Relaxed point defects in Nd2As4O9 (P-1)

Each is one defect in a periodic cell, named by the atoms that it adds and removes. Nearby atoms may have rearranged, and its site needn't be the most stable one. Unless it was free, the lattice is the bulk crystal's, which may come from another functional.

O in place of one Nd atom (As24Nd11O55, charge +2, atomic moments summing to 0.8 μB), loosely relaxed in r2SCAN:
90
Lattice="-2.6585 -5.751 -9.2656 -8.8332 7.4387 0.0516 0.4095 9.1345 -9.2496" pbc="T T T"
As -8.433 8.417 -17.957
O -8.563 8.874 -16.316
As -5.856 7.137 -15.918
As -5.521 3.792 -15.719
O -9.912 11.153 -15.553
O -4.878 5.601 -15.384
O -4.269 2.774 -15.251
Nd -9.451 6.971 -15.08
O -8.688 11.443 -14.833
O -2.687 0.574 -14.508
O -6.881 7.259 -14.471
O -6.524 3.835 -14.299
O -9.19 8.683 -13.477
O -8.826 5.402 -13.226
O -1.805 5.432 -13.171
Nd -6.966 9.428 -13.107
Nd -4.96 2.093 -12.977
Nd -8.31 13.187 -12.928
Nd -6.254 5.627 -12.782
O -4.687 9.485 -12.702
O -4.279 4.344 -12.614
O -4.005 6.834 -12.558
O -6.55 11.668 -12.469
O -11.263 4.725 -12.297
As -10.165 8.824 -12.111
O -2.756 2.196 -12.005
As -3.029 5.312 -11.915
As -3.441 8.527 -11.947
As -9.765 5.374 -11.737
O -6.643 3.311 -11.609
O -6.935 7.666 -11.55
O -10.327 7.23 -11.472
O -8.946 14.991 -11.495
O -5.073 0.203 -11.434
O -8.966 9.929 -11.339
O -8.582 12.537 -10.55
O -6.402 5.506 -10.317
O -4.647 -1.977 -10.186
As -7.041 3.808 -10.005
As -6.97 7.214 -9.87
As -8.892 14.367 -9.872
As -9.049 10.95 -9.795
As -5.172 -0.24 -9.748
O -3.239 -4.378 -9.489
O -7.225 14.885 -9.534
O -5.321 7.793 -9.446
O -7.5 10.243 -9.288
O -3.586 0.315 -9.129
O -5.663 3.205 -9.002
As -10.641 3.719 -8.673
As -4.021 3.787 -8.561
As -3.901 7.164 -8.561
As -5.952 10.905 -8.61
As -2.081 -0.336 -8.414
O -6.653 12.565 -8.349
O -2.534 -2.185 -8.156
O -4.504 5.528 -7.988
O -4.217 7.971 -7.014
O -2.012 -4.162 -6.859
O -4.085 3.207 -6.926
O -6.115 10.538 -6.919
O -2.431 -0.041 -6.753
As -7.627 2.362 -6.821
As -8.115 5.655 -6.64
As -0.837 2.325 -6.482
As -1.199 5.681 -6.326
O -4.942 -0.974 -6.208
O -6.706 6.562 -6.203
O -7.245 4.045 -6.069
O -0.266 4.023 -6.08
O -6.539 1.465 -5.856
O -8.402 8.849 -5.653
Nd -3.005 -2.216 -5.641
Nd -4.897 5.119 -5.584
Nd -4.104 1.237 -5.526
Nd -6.076 8.709 -5.4
O -9.172 5.784 -5.217
O -1.92 2.188 -5.051
O -2.52 5.5 -5.13
O -2.746 -0.44 -4.097
O -4.676 6.97 -4.102
O -4.384 3.342 -3.991
Nd -0.546 0.498 -3.683
Nd -1.9 3.899 -3.407
O -6.341 5.044 -3.323
O -7.032 7.766 -3.317
As -5.575 3.45 -2.664
As -5.74 6.779 -2.681
O -2.201 1.649 -2.282
As -2.284 2.001 -0.592

O in place of one Nd atom (As24Nd11O55, charge -2, atomic moments summing to 0.9 μB), loosely relaxed in r2SCAN:
90
Lattice="-2.6585 -5.751 -9.2656 -8.8332 7.4387 0.0516 0.4095 9.1345 -9.2496" pbc="T T T"
As -8.491 8.761 -17.676
O -10.458 12.07 -16.392
O -8.915 9.197 -16.062
As -5.828 7.187 -15.884
As -5.387 4.091 -15.751
O -2.541 0.822 -15.46
O -4.114 3.135 -15.064
O -4.969 5.767 -15.076
Nd -9.44 6.938 -14.927
Nd -1.78 3.08 -14.769
O -6.916 7.422 -14.435
O -6.48 3.82 -14.348
O -8.372 11.362 -14.323
O -8.801 5.212 -13.297
O -9.261 8.702 -13.348
O -1.834 5.047 -13.08
Nd -5.113 2.132 -13.04
Nd -7.044 9.599 -13.022
Nd -6.26 5.654 -12.835
O -4.662 9.321 -12.753
O -2.789 1.989 -12.668
Nd -8.271 13.088 -12.704
O -10.853 6.799 -12.521
O -4.373 4.275 -12.326
O -4.061 6.753 -12.242
O -6.268 11.751 -12.232
As -9.889 5.325 -11.887
As -10.328 8.526 -11.921
As -3.003 5.199 -11.804
As -3.55 8.408 -11.814
O -6.855 3.339 -11.659
O -5.132 0.187 -11.585
O -8.667 10.732 -11.557
O -6.986 7.707 -11.48
O -8.979 15.151 -11.37
O -4.59 -2.016 -10.423
O -6.457 5.494 -10.337
O -8.47 12.921 -10.249
As -7.036 3.777 -10.001
As -5.073 -0.298 -9.906
As -9.011 11.178 -9.931
As -6.988 7.188 -9.822
As -8.889 14.652 -9.709
O -3.405 0.231 -9.566
O -5.336 7.764 -9.354
O -7.176 15.153 -9.433
O -5.523 3.046 -9.321
O -3.769 -4.363 -9.198
O -7.57 10.51 -9.067
As -2.146 -3.655 -8.662
As -3.956 3.613 -8.65
As -5.938 11.1 -8.588
As -2.057 -0.489 -8.534
As -3.917 7.048 -8.478
O -4.518 5.321 -8.198
O -6.489 12.801 -8.135
O -2.796 -2.057 -8.049
O -2.321 0.443 -7.1
O -4.148 3.124 -6.99
O -6.003 10.612 -6.921
O -4.251 7.476 -6.843
As -0.847 2.214 -6.577
As -1.174 5.489 -6.587
O -5.035 -0.766 -6.486
As -7.697 2.386 -6.486
As -8.13 5.629 -6.463
O -6.671 6.566 -6.308
O -7.137 4.096 -5.971
O -0.255 4.063 -5.874
O -8.377 8.753 -5.82
O -6.413 1.511 -5.722
Nd -4.835 5.179 -5.728
Nd -4.1 1.124 -5.629
Nd -5.996 8.684 -5.477
O -2.326 5.641 -5.218
O -2.993 -1.543 -5.078
O -1.884 2.085 -5.125
O -8.88 5.818 -4.902
O -2.686 -0.69 -4.09
O -4.66 6.952 -4.142
O -4.232 3.494 -4.041
Nd -9.271 7.879 -3.665
Nd -1.695 3.905 -3.597
O -6.957 7.783 -3.374
O -6.282 5.105 -3.28
O -8.563 10.063 -3.05
As -5.692 6.808 -2.694
As -5.322 3.628 -2.637
O -2.206 1.558 -2.458
As -2.523 2.028 -0.805

O in place of one Nd atom (As24Nd11O55, charge -4, atomic moments summing to 0.7 μB), loosely relaxed in r2SCAN:
90
Lattice="-2.6585 -5.751 -9.2656 -8.8332 7.4387 0.0516 0.4095 9.1345 -9.2496" pbc="T T T"
As -8.499 8.572 -17.664
O -8.911 9.085 -16.079
As -5.344 4.126 -15.804
As -5.654 7.348 -15.738
O -2.584 0.811 -15.51
O -4.751 5.803 -15.248
O -4.056 3.171 -15.137
O -7.25 6.657 -15.086
Nd -9.522 6.823 -14.931
Nd -10.547 10.481 -14.761
O -6.409 3.899 -14.367
O -8.31 11.336 -14.344
O -5.447 8.057 -14.146
O -9.135 8.649 -13.403
O -8.813 5.133 -13.271
Nd -5.059 2.176 -13.052
O -1.811 5.074 -13.135
Nd -6.08 5.895 -13.024
Nd -6.865 9.671 -12.92
O -2.689 2.003 -12.754
Nd -8.316 13.103 -12.729
O -10.808 6.8 -12.554
O -4.356 4.347 -12.455
O -4.561 9.624 -12.314
O -3.934 6.807 -12.203
O -6.304 11.84 -12.213
As -10.233 8.522 -11.994
As -9.884 5.307 -11.875
As -2.99 5.243 -11.846
As -3.285 8.55 -11.79
O -4.924 0.271 -11.597
O -6.795 3.113 -11.56
O -8.712 10.739 -11.646
O -6.962 7.687 -11.51
O -8.944 15.141 -11.338
O -6.306 5.447 -10.505
O -4.578 -1.877 -10.309
O -8.536 12.879 -10.274
As -6.79 3.747 -9.974
As -9.089 11.133 -10.018
As -4.949 -0.115 -9.87
As -6.978 7.05 -9.892
As -8.875 14.607 -9.693
O -3.22 0.257 -9.544
O -5.176 3.053 -9.489
O -7.14 15.027 -9.436
O -5.427 7.718 -9.256
O -7.654 10.401 -9.216
O -3.747 -4.279 -9.081
As -10.865 3.719 -8.687
As -6.065 10.96 -8.583
As -1.891 -0.469 -8.522
As -3.793 3.633 -8.495
As -3.959 7.039 -8.434
O -6.637 12.665 -8.16
O -2.517 -2.092 -8.077
O -4.536 5.3 -8.12
O -4.868 -0.719 -7.244
O -10.661 2.862 -7.228
O -2.196 0.325 -7.009
O -6.315 10.404 -6.973
O -4.146 3.082 -6.89
O -4.249 7.495 -6.801
As -1.228 5.473 -6.574
As -0.891 2.181 -6.51
As -7.612 2.362 -6.482
As -8.119 5.657 -6.454
O -6.66 6.577 -6.238
O -7.13 4.1 -5.984
O -0.338 4.045 -5.829
O -6.323 1.534 -5.676
O -8.42 8.736 -5.72
Nd -4.076 0.781 -5.563
Nd -4.842 5.161 -5.639
Nd -5.987 8.705 -5.396
O -2.358 5.669 -5.205
O -1.956 2.086 -5.085
O -8.893 5.816 -4.906
O -4.642 6.98 -4.095
O -2.743 -0.468 -4.014
O -4.2 3.629 -3.872
Nd -0.559 0.429 -3.695
Nd -1.714 3.929 -3.526
O -6.303 5.152 -3.266
O -6.971 7.816 -3.318
O -8.589 10.073 -3.003
As -5.696 6.853 -2.646
As -5.363 3.71 -2.544
O -2.159 1.727 -2.314
As -2.492 2.17 -0.674

O in place of one As atom (As23Nd12O55, charge +1, atomic moments summing to 1.6 μB), loosely relaxed in r2SCAN:
90
Lattice="-2.6585 -5.751 -9.2656 -8.8332 7.4387 0.0516 0.4095 9.1345 -9.2496" pbc="T T T"
As -8.563 8.702 -17.734
O -1.768 4.866 -16.215
O -8.84 9.128 -16.074
As -5.369 4.028 -15.793
As -5.782 7.253 -15.836
O -2.51 0.73 -15.541
O -4.817 5.758 -15.234
O -4.066 3.13 -15.083
Nd -9.395 6.846 -14.954
Nd -10.558 10.31 -14.809
O -6.884 7.329 -14.441
O -6.391 3.884 -14.332
O -8.389 11.328 -14.321
O -9.232 8.638 -13.368
O -1.922 5.028 -13.28
O -8.767 5.161 -13.235
Nd -5.079 2.031 -13.143
Nd -7.06 9.608 -13.003
O -2.763 1.972 -12.795
Nd -6.187 5.685 -12.775
O -4.152 6.93 -12.813
O -4.66 9.648 -12.654
Nd -8.157 13.082 -12.677
O -10.857 6.776 -12.541
As -3.558 8.429 -12.203
O -6.257 11.762 -12.248
O -3.82 4.412 -12.113
O -2.579 4.837 -12.035
As -10.335 8.505 -11.97
As -9.889 5.314 -11.853
O -6.308 3.417 -11.647
O -8.689 10.776 -11.599
O -5.024 0.221 -11.544
O -6.91 7.716 -11.507
O -4.566 -1.964 -10.329
O -6.513 5.521 -10.311
O -8.494 12.912 -10.235
As -7.036 3.758 -10.101
As -9.076 11.18 -9.958
As -5.176 -0.276 -9.88
As -7.153 7.198 -9.857
As -0.161 7.191 -9.812
O -7.353 15.181 -9.265
O -3.69 -4.411 -9.21
O -3.627 0.344 -9.208
O -5.645 7.809 -9.094
O -5.801 3.158 -8.952
O -7.69 10.493 -9.029
As -4.089 3.687 -8.684
As -10.945 3.666 -8.589
As -6.013 11.025 -8.631
As -2.141 -0.397 -8.49
As -4.087 7.127 -8.491
O -2.756 -2.107 -8.163
O -4.584 5.394 -8.166
O -6.501 12.744 -8.148
O -4.028 3.202 -7.011
O -6.004 10.568 -6.946
O -2.366 0.014 -6.821
O -4.244 7.507 -6.806
As -1.191 5.448 -6.635
As -0.768 2.275 -6.518
As -7.716 2.359 -6.497
As -8.122 5.535 -6.513
O -4.854 -0.878 -6.135
O -6.763 6.528 -6.112
O -0.228 4.007 -5.94
O -7.149 4.054 -5.889
O -6.434 1.428 -5.791
Nd -2.952 -2.263 -5.707
Nd -4.826 5.201 -5.718
O -8.328 8.809 -5.724
Nd -4.067 1.316 -5.569
Nd -5.981 8.693 -5.456
O -2.279 5.622 -5.219
O -1.854 2.143 -5.098
O -9.213 5.627 -5.101
O -2.722 -0.457 -4.145
O -4.233 3.494 -4.064
O -4.643 6.957 -4.107
Nd -9.328 7.878 -3.649
Nd -1.68 3.912 -3.526
O -6.975 7.754 -3.359
O -6.268 5.102 -3.212
O -8.572 10.048 -2.98
As -5.704 6.804 -2.67
As -5.285 3.596 -2.629
O -2.23 1.607 -2.369
O -9.343 5.972 -2.186
As -2.497 2.063 -0.725

O in place of one As atom (As23Nd12O55, charge +3), loosely relaxed in r2SCAN:
90
Lattice="-2.6585 -5.751 -9.2656 -8.8332 7.4387 0.0516 0.4095 9.1345 -9.2496" pbc="T T T"
As -8.547 8.757 -17.686
O -1.833 4.839 -16.256
O -8.816 9.17 -16.026
As -5.787 7.245 -15.79
As -5.358 4.053 -15.699
O -2.486 0.777 -15.504
O -4.812 5.776 -15.16
O -4.056 3.178 -14.962
Nd -9.388 6.888 -14.913
Nd -10.537 10.346 -14.728
O -6.856 7.361 -14.378
O -6.418 3.9 -14.272
O -8.384 11.358 -14.301
O -1.899 5.266 -13.306
O -9.211 8.666 -13.329
O -8.782 5.179 -13.175
Nd -5.071 2.02 -13.105
Nd -6.999 9.623 -12.955
O -2.755 2.008 -12.729
Nd -6.312 5.69 -12.675
O -3.766 6.408 -12.687
Nd -8.109 13.11 -12.702
O -4.567 9.54 -12.622
O -10.869 6.79 -12.535
O -2.941 5.346 -12.377
O -6.208 11.763 -12.271
As -3.191 8.775 -11.95
As -9.981 5.287 -11.854
As -10.32 8.525 -11.94
O -5.138 0.102 -11.603
O -5.093 3.909 -11.624
O -8.703 10.829 -11.611
O -6.507 3.422 -11.508
O -6.931 7.735 -11.456
O -4.617 -2.19 -10.548
O -6.714 5.56 -10.173
O -8.376 12.962 -10.25
As -5.171 -0.47 -9.966
As -8.952 11.242 -9.954
As -0.088 7.232 -9.851
As -7.189 3.869 -9.819
As -7.131 7.352 -9.767
O -3.443 -4.48 -9.513
O -3.578 0.175 -9.458
O -5.524 7.846 -9.167
O -7.493 10.509 -9.182
O -7.317 15.251 -9.227
O -5.879 3.269 -8.834
As -4.095 3.701 -8.697
As -2.114 -0.438 -8.618
As -10.824 3.607 -8.615
As -5.906 11.118 -8.592
As -4 7.17 -8.491
O -2.71 -2.166 -8.303
O -4.485 5.429 -8.184
O -6.498 12.8 -8.123
O -2.408 0.016 -6.97
O -3.99 3.212 -7.028
O -5.979 10.631 -6.921
O -4.213 7.553 -6.814
As -1.149 5.518 -6.693
As -0.767 2.286 -6.57
As -8.072 5.524 -6.567
As -7.717 2.353 -6.477
O -6.723 6.538 -6.201
O -4.852 -0.889 -6.133
O -0.244 4.033 -5.989
O -7.129 4.063 -5.888
Nd -2.881 -2.183 -5.824
O -6.434 1.42 -5.783
O -8.312 8.82 -5.812
Nd -4.796 5.214 -5.745
Nd -4.074 1.295 -5.589
Nd -5.972 8.704 -5.498
O -2.278 5.665 -5.309
O -9.18 5.663 -5.177
O -1.845 2.116 -5.142
O -2.683 -0.458 -4.191
O -4.189 3.484 -4.08
O -4.631 6.977 -4.125
Nd -9.269 7.843 -3.76
Nd -1.672 3.975 -3.701
O -6.954 7.766 -3.408
O -6.23 5.107 -3.251
O -8.651 10.04 -3.086
As -5.698 6.808 -2.7
As -5.246 3.604 -2.646
O -2.487 1.186 -2.249
O -9.239 6.002 -2.224
As -2.405 1.927 -0.615

O in place of one As atom (As23Nd12O55, charge -1), loosely relaxed in r2SCAN:
90
Lattice="-2.6585 -5.751 -9.2656 -8.8332 7.4387 0.0516 0.4095 9.1345 -9.2496" pbc="T T T"
As -8.568 8.703 -17.738
O -1.756 4.859 -16.205
O -8.843 9.143 -16.089
As -5.785 7.233 -15.894
As -5.377 4.003 -15.818
O -2.478 0.739 -15.518
O -4.811 5.734 -15.299
O -4.078 3.073 -15.145
Nd -9.367 6.855 -14.949
Nd -2.599 6.85 -14.801
Nd -10.569 10.344 -14.744
O -6.858 7.325 -14.472
O -6.389 3.891 -14.351
O -8.366 11.306 -14.346
O -9.195 8.62 -13.363
O -1.95 4.978 -13.345
O -8.816 5.124 -13.314
Nd -5.037 2.132 -13.06
Nd -6.977 9.594 -13.026
O -4.136 7 -12.873
O -2.74 1.891 -12.784
Nd -6.002 5.693 -12.769
O -4.65 9.631 -12.69
Nd -8.254 13.036 -12.694
O -10.823 6.752 -12.502
O -4.064 4.308 -12.359
O -6.294 11.784 -12.28
O -2.745 4.731 -12.087
As -3.523 8.435 -12.05
As -10.289 8.48 -11.957
As -9.85 5.271 -11.881
O -6.52 3.401 -11.649
O -8.679 10.744 -11.611
O -5.044 0.249 -11.515
O -6.892 7.718 -11.505
O -4.589 -1.928 -10.283
O -6.442 5.527 -10.296
O -8.541 12.89 -10.248
As -7.05 3.801 -10.055
As -9.108 11.146 -9.985
As -7.076 7.201 -9.856
As -5.141 -0.222 -9.839
As -0.178 7.179 -9.82
O -3.533 0.356 -9.283
O -7.357 15.151 -9.29
O -5.536 7.825 -9.159
O -3.777 -4.357 -9.11
O -5.737 3.125 -9.025
O -7.706 10.494 -9.045
As -2.156 -3.736 -8.606
As -4.059 3.68 -8.648
As -6.028 11.021 -8.647
As -2.098 -0.397 -8.463
As -4.034 7.108 -8.453
O -6.511 12.739 -8.152
O -2.752 -2.075 -8.083
O -4.59 5.38 -8.147
O -4.053 3.198 -6.976
O -6.022 10.549 -6.972
O -2.33 0.123 -6.838
O -4.284 7.487 -6.779
As -1.169 5.468 -6.591
As -0.775 2.297 -6.502
As -7.702 2.355 -6.519
As -8.125 5.537 -6.504
O -4.852 -0.882 -6.277
O -6.768 6.534 -6.109
O -0.205 4.023 -5.906
O -7.142 4.054 -5.912
O -6.416 1.428 -5.831
Nd -4.825 5.212 -5.694
O -8.342 8.808 -5.721
Nd -4.061 1.26 -5.495
Nd -5.979 8.703 -5.42
O -2.263 5.64 -5.188
O -1.855 2.188 -5.081
O -9.204 5.62 -5.088
O -2.725 -0.421 -4.134
O -4.635 6.97 -4.085
O -4.233 3.519 -4.034
Nd -0.534 0.437 -3.718
Nd -1.655 3.939 -3.489
O -6.985 7.758 -3.352
O -6.288 5.113 -3.231
O -8.571 10.036 -2.947
As -5.714 6.807 -2.666
As -5.325 3.608 -2.63
O -2.174 1.691 -2.364
O -9.341 5.968 -2.186
As -2.534 2.093 -0.729

O in place of one As atom (As23Nd12O55, charge -3), loosely relaxed in r2SCAN:
90
Lattice="-2.6585 -5.751 -9.2656 -8.8332 7.4387 0.0516 0.4095 9.1345 -9.2496" pbc="T T T"
As -8.576 8.785 -17.719
O -8.985 9.176 -16.087
O -2.213 4.695 -15.969
As -5.793 7.17 -15.773
As -5.415 3.957 -15.626
O -2.612 0.854 -15.522
O -4.912 5.705 -15.006
Nd -9.546 6.951 -15.008
O -4.269 2.952 -14.826
Nd -1.853 2.999 -14.71
O -6.878 7.401 -14.379
O -6.592 3.856 -14.29
O -8.402 11.331 -14.256
O -8.861 5.214 -13.342
O -9.258 8.576 -13.318
O -1.931 5.196 -13.082
Nd -7.076 9.556 -12.938
Nd -5.154 2.085 -12.792
Nd -6.338 5.631 -12.722
O -4.727 9.399 -12.66
O -2.776 1.981 -12.54
Nd -8.35 13.026 -12.49
O -10.915 6.764 -12.399
O -4.062 6.776 -12.391
O -4.415 4.293 -12.262
O -6.337 11.72 -12.177
As -9.99 5.32 -12.036
As -3.431 8.477 -11.959
As -3.094 5.3 -11.756
As -10.242 8.596 -11.83
O -6.911 3.372 -11.572
O -8.862 10.571 -11.595
O -5.125 0.037 -11.391
O -7.015 7.653 -11.442
O -9.19 5.37 -10.599
O -4.054 -2.122 -10.353
O -6.358 5.492 -10.228
O -8.685 12.753 -10.197
As -7.06 3.82 -9.902
As -9.005 11.085 -9.892
As -4.833 -0.535 -9.753
As -7.033 7.15 -9.776
As -0.122 8.07 -9.79
O -3.319 0.348 -9.457
O -7.346 10.421 -9.358
O -5.487 3.044 -9.322
O -5.389 7.78 -9.298
As -3.969 3.632 -8.587
As -5.897 11.09 -8.601
As -1.846 -0.268 -8.507
As -3.984 7.071 -8.429
O -6.533 12.795 -8.202
O -4.556 5.338 -8.109
O -2.374 -1.802 -8.007
O -2.219 0.562 -6.922
O -4.181 3.129 -6.932
O -6.147 10.607 -6.935
O -4.365 7.517 -6.8
As -0.994 2.09 -6.581
As -8.138 5.48 -6.499
As -1.255 5.481 -6.508
As -7.758 2.312 -6.435
O -4.814 -0.963 -6.259
O -6.768 6.483 -6.12
O -7.113 4.003 -5.953
Nd -2.865 -2.475 -5.879
O -8.5 8.651 -5.812
O -6.479 1.355 -5.741
O -0.285 4.155 -5.746
Nd -4.851 5.186 -5.659
Nd -6.101 8.66 -5.478
Nd -4.134 1.199 -5.442
O -1.947 2.16 -5.071
O -9.196 5.566 -5.076
O -2.381 5.696 -5.104
O -2.792 -0.548 -4.142
O -4.343 3.45 -4.042
O -4.689 6.947 -4.049
Nd -0.597 0.394 -3.715
Nd -1.709 3.933 -3.569
O -7.06 7.714 -3.425
O -6.348 5.076 -3.225
O -8.589 9.997 -3.088
As -5.803 6.803 -2.658
As -5.379 3.594 -2.603
O -2.384 1.754 -2.478
O -9.363 5.974 -2.185
O -0.514 0.773 -0.999
As -1.955 1.868 -0.796
O -7.586 6.201 -0.214

O in place of one As atom (As23Nd12O55, charge -5), loosely relaxed in r2SCAN:
90
Lattice="-2.6585 -5.751 -9.2656 -8.8332 7.4387 0.0516 0.4095 9.1345 -9.2496" pbc="T T T"
O -8.579 9.664 -16.371
O -2.559 4.713 -16.3
As -5.768 7.219 -15.797
O -2.443 0.931 -15.606
As -5.455 4.015 -15.604
O -4.913 5.733 -15.021
Nd -9.453 6.894 -14.99
O -4.227 3.033 -14.893
Nd -1.8 3.096 -14.833
O -6.865 7.446 -14.404
O -6.551 3.836 -14.193
O -8.331 11.229 -14.244
O -9.266 8.703 -13.422
O -2.042 5.118 -13.293
O -8.777 5.283 -13.201
Nd -5.148 2.088 -12.876
Nd -7.043 9.6 -12.936
Nd -8.092 13.076 -12.774
O -2.784 2.021 -12.681
Nd -6.365 5.724 -12.68
O -4.699 9.347 -12.698
O -10.87 6.848 -12.464
O -4.018 6.759 -12.402
O -4.49 4.277 -12.164
O -6.184 11.683 -12.216
As -3.386 8.474 -11.985
As -10.294 8.562 -11.963
As -3.068 5.246 -11.862
As -9.97 5.304 -11.869
O -8.726 10.912 -11.575
O -5.129 0.101 -11.503
O -7.119 7.795 -11.485
O -7.104 2.741 -11.287
O -4.033 -2.015 -10.501
O -6.696 5.524 -10.426
O -8.166 13.035 -10.238
As -4.859 -0.512 -9.877
As -7.09 7.112 -9.851
As -8.883 11.387 -9.905
As -8.675 14.823 -9.833
O -3.373 0.43 -9.523
As -7.506 2.934 -9.528
O -5.375 7.708 -9.424
O -7.472 10.541 -9.201
O -5.789 2.649 -8.926
As -8.512 0.286 -8.827
As -1.923 -0.234 -8.591
As -4.267 3.543 -8.624
As -4.08 6.933 -8.499
As -5.898 11.171 -8.49
O -4.849 5.255 -8.181
O -2.477 -1.765 -8.111
O -6.393 12.755 -7.978
O -2.234 0.566 -6.994
O -4.118 3.167 -6.931
O -4.392 7.451 -6.872
O -6.069 10.502 -6.852
O -10.359 3.298 -6.744
As -0.944 2.096 -6.639
As -1.148 5.601 -6.584
As -7.79 2.204 -6.508
As -8.145 5.491 -6.546
O -4.78 -0.933 -6.249
O -6.805 6.539 -6.151
Nd -2.799 -2.375 -5.915
O -0.243 4.219 -5.869
O -6.449 1.324 -5.804
O -7.198 4.085 -5.821
O -8.479 8.661 -5.848
Nd -4.932 5.192 -5.676
Nd -6.102 8.655 -5.462
Nd -4.106 1.243 -5.433
O -1.911 2.183 -5.158
O -2.27 5.807 -5.185
O -9.241 5.672 -5.143
O -2.748 -0.549 -4.172
O -4.254 3.475 -4.14
O -4.666 6.967 -4.138
Nd -1.679 3.976 -3.679
Nd -0.557 0.466 -3.604
O -6.275 5.009 -3.403
O -6.967 7.812 -3.343
O -8.554 10.116 -3.342
As -5.281 3.648 -2.679
O -2.496 1.864 -2.613
As -5.66 6.89 -2.644
O -9.284 5.881 -2.311
O -0.607 0.916 -1.175
As -1.973 1.911 -0.921
O -7.444 6.342 -0.395

O in place of one As atom (As23Nd12O55, charge +2, atomic moments summing to 0.9 μB), loosely relaxed in r2SCAN:
90
Lattice="-2.6585 -5.751 -9.2656 -8.8332 7.4387 0.0516 0.4095 9.1345 -9.2496" pbc="T T T"
As -8.511 8.738 -17.705
O -1.825 4.853 -16.256
O -8.824 9.161 -16.05
As -5.8 7.255 -15.81
As -5.358 4.058 -15.732
O -2.496 0.765 -15.529
O -4.811 5.778 -15.223
O -4.046 3.2 -14.979
Nd -9.391 6.882 -14.932
Nd -10.535 10.332 -14.764
O -6.852 7.349 -14.375
O -6.417 3.904 -14.294
O -8.388 11.357 -14.299
O -1.867 5.205 -13.299
O -9.207 8.661 -13.343
O -8.786 5.173 -13.188
Nd -5.068 2.019 -13.145
Nd -6.993 9.628 -12.954
O -2.75 2.015 -12.756
Nd -6.345 5.675 -12.693
O -3.77 6.28 -12.744
Nd -8.109 13.109 -12.679
O -10.873 6.791 -12.551
O -4.561 9.627 -12.629
O -2.923 5.269 -12.396
O -6.211 11.779 -12.259
As -10.32 8.528 -11.954
As -9.979 5.299 -11.855
As -3.209 8.873 -11.883
O -5.103 0.141 -11.599
O -5.107 3.9 -11.644
O -8.672 10.819 -11.605
O -6.517 3.409 -11.524
O -6.894 7.734 -11.452
O -4.581 -2.128 -10.519
O -6.718 5.548 -10.182
O -8.405 12.955 -10.242
As -5.126 -0.41 -9.954
As -8.99 11.229 -9.954
As -7.19 3.855 -9.83
As -0.073 7.238 -9.828
As -7.12 7.346 -9.766
O -3.469 -4.448 -9.489
O -3.513 0.212 -9.469
O -7.264 15.231 -9.286
O -5.519 7.83 -9.146
O -7.553 10.507 -9.12
O -5.88 3.246 -8.852
As -4.096 3.691 -8.693
As -2.075 -0.417 -8.587
As -10.824 3.623 -8.618
As -5.93 11.094 -8.609
As -3.99 7.152 -8.466
O -2.688 -2.144 -8.29
O -4.506 5.41 -8.189
O -6.486 12.787 -8.133
O -4.006 3.202 -7.024
O -2.419 0.015 -6.94
O -5.978 10.617 -6.929
O -4.228 7.509 -6.785
As -1.159 5.491 -6.694
As -0.768 2.279 -6.563
As -8.09 5.515 -6.558
As -7.723 2.357 -6.477
O -6.74 6.533 -6.199
O -4.858 -0.89 -6.131
O -0.238 4.022 -5.98
O -7.13 4.061 -5.883
Nd -2.892 -2.175 -5.809
O -6.44 1.421 -5.786
O -8.318 8.809 -5.797
Nd -4.81 5.211 -5.743
Nd -4.079 1.288 -5.57
Nd -5.978 8.697 -5.498
O -2.275 5.651 -5.298
O -9.185 5.659 -5.156
O -1.849 2.114 -5.133
O -2.708 -0.476 -4.135
O -4.192 3.503 -4.08
O -4.636 6.975 -4.118
Nd -1.674 3.967 -3.684
Nd -9.286 7.842 -3.746
O -6.961 7.767 -3.402
O -6.238 5.116 -3.233
O -8.648 10.04 -3.071
As -5.701 6.816 -2.688
As -5.241 3.614 -2.641
O -2.468 1.292 -2.28
O -9.262 6.005 -2.208
As -2.411 1.987 -0.625
